Relaxed surfaces of AuRb2 (P-3m1)

Miller indices refer to the conventional cell with roughly a = 4.8 Å, c = 8.2 Å. A slab's termination, or an adsorbate's site, needn't be the most stable one. Unless it was free, the lattice is the bulk crystal's, which may come from another functional.

A (0001) slab (2 Au and 4 Rb atoms, net moment 0.6 μB), relaxed in r2SCAN+rVV10:
6
Lattice="4.8217 0 0 -2.4109 4.1757 0 0 0 28.1444" pbc="T T F"
Rb 2.411 1.392 7.956
Au 0 0 9.868
Rb 0 2.784 11.847
Rb 2.411 1.392 16.297
Au 0 0 18.276
Rb 0 2.784 20.188

A (01-13) slab (5 Au and 10 Rb atoms, net moment 0.5 μB), relaxed in r2SCAN+rVV10:
15
Lattice="4.8217 0 0 -2.4109 15.0441 0 0 0 26.8666" pbc="T T F"
Rb 2.411 2.008 7.959
Au 2.411 14.906 8.83
Rb 0 12.603 9.568
Rb 0 5.766 10.256
Au 2.411 3.466 10.994
Rb 0 1.193 11.953
Rb 2.411 9.254 12.672
Au 0 6.954 13.433
Rb 2.411 4.655 14.194
Rb 0 12.716 14.914
Au 2.411 10.443 15.873
Rb 0 8.142 16.61
Rb 0 1.306 17.298
Au 0 14.046 18.037
Rb 2.411 11.9 18.908

A (10-13) slab (5 Au and 10 Rb atoms), relaxed in r2SCAN+rVV10:
15
Lattice="4.8217 0 0 2.4109 15.0441 0 0 0 29.9495" pbc="T T F"
Rb 4.822 13.521 10.208
Rb 4.822 4.281 10.29
Au 2.411 1.842 10.638
Au 2.411 12.716 12.425
Rb 2.411 9.258 12.526
Rb 4.822 1.101 12.96
Rb 4.822 12.608 14.91
Rb 4.822 5.843 15.04
Au 4.822 9.226 14.975
Rb 2.411 2.306 16.989
Rb 2.411 9.193 17.423
Au 2.411 5.735 17.524
Au 4.822 1.565 19.311
Rb 4.822 4.93 19.741
Rb 4.822 14.17 19.66

A (01-12) slab (4 Au and 8 Rb atoms, net moment 0.1 μB), relaxed in r2SCAN+rVV10:
12
Lattice="4.8217 0 0 0 11.7958 0 0 0 25.552" pbc="T T F"
Rb 2.411 2.364 7.947
Au 0 0.049 8.334
Rb 2.411 9.433 8.646
Rb 0 5.365 10.931
Au 2.411 2.958 11.259
Rb 0 0.566 11.703
Rb 2.411 8.303 13.849
Au 0 5.911 14.293
Rb 2.411 3.504 14.621
Rb 0 11.232 16.906
Au 2.411 8.82 17.218
Rb 0 6.505 17.605
